Relaxed structures from a DFT study of gaseous Hf(NMe2); name: (dimethylamido)hafnium

They can include metastable forms and fragments. An ion may have rearranged or come apart. Learned potentials proposed many of the starting structures.

The neutral form of Hf(NMe2) (2 C, 6 H, 1 Hf and 1 N atoms, doublet), relaxed in ωB97X-D3(BJ):
10
pbc="F F F"
Hf 1.003 -1.559 -1.735
C 0.979 0.184 0.737
N 0.217 -0.338 -0.378
C -1.162 0.101 -0.421
H 0.546 -0.123 1.698
H 1.024 1.281 0.715
H 2.007 -0.193 0.7
H -1.233 1.193 -0.509
H -1.71 -0.208 0.479
H -1.67 -0.337 -1.287

The cation of Hf(NMe2) (2 C, 6 H, 1 Hf and 1 N atoms, charge +1, singlet), relaxed in ωB97X-D3(BJ):
10
pbc="F F F"
Hf 0.983 -1.525 -1.672
C 0.991 0.182 0.75
N 0.224 -0.348 -0.383
C -1.172 0.099 -0.442
H 0.526 -0.128 1.689
H 1.021 1.273 0.697
H 2.018 -0.193 0.733
H -1.208 1.187 -0.531
H -1.7 -0.213 0.463
H -1.683 -0.335 -1.306
